Relaxed crystal structures

TcCo5Al4 (P4/mmm), relaxed in r2SCAN:
{"group": "P4/mmm", "cell": {"a": 2.86, "c": 14.395}, "sites": [["Tc", "1a", 0, 0, 0], ["Co", "1d", 0.5, 0.5, 0.5], ["Co", "2h", 0.5, 0.5, 0.1032], ["Co", "2h", 0.5, 0.5, 0.3052], ["Al", "2g", 0, 0, 0.2072], ["Al", "2g", 0, 0, 0.4015]]}

ReCo5Al4 (P4/mmm), relaxed in r2SCAN:
{"group": "P4/mmm", "cell": {"a": 2.795, "c": 14.9}, "sites": [["Re", "1a", 0, 0, 0], ["Co", "1d", 0.5, 0.5, 0.5], ["Co", "2h", 0.5, 0.5, 0.1096], ["Co", "2h", 0.5, 0.5, 0.3071], ["Al", "2g", 0, 0, 0.2111], ["Al", "2g", 0, 0, 0.4035]]}

TcCo5Ga4 (P4/mmm), relaxed in r2SCAN:
{"group": "P4/mmm", "cell": {"a": 2.896, "c": 14.301}, "sites": [["Tc", "1a", 0, 0, 0], ["Co", "1d", 0.5, 0.5, 0.5], ["Co", "2h", 0.5, 0.5, 0.1025], ["Co", "2h", 0.5, 0.5, 0.3044], ["Ga", "2g", 0, 0, 0.2053], ["Ga", "2g", 0, 0, 0.4017]]}
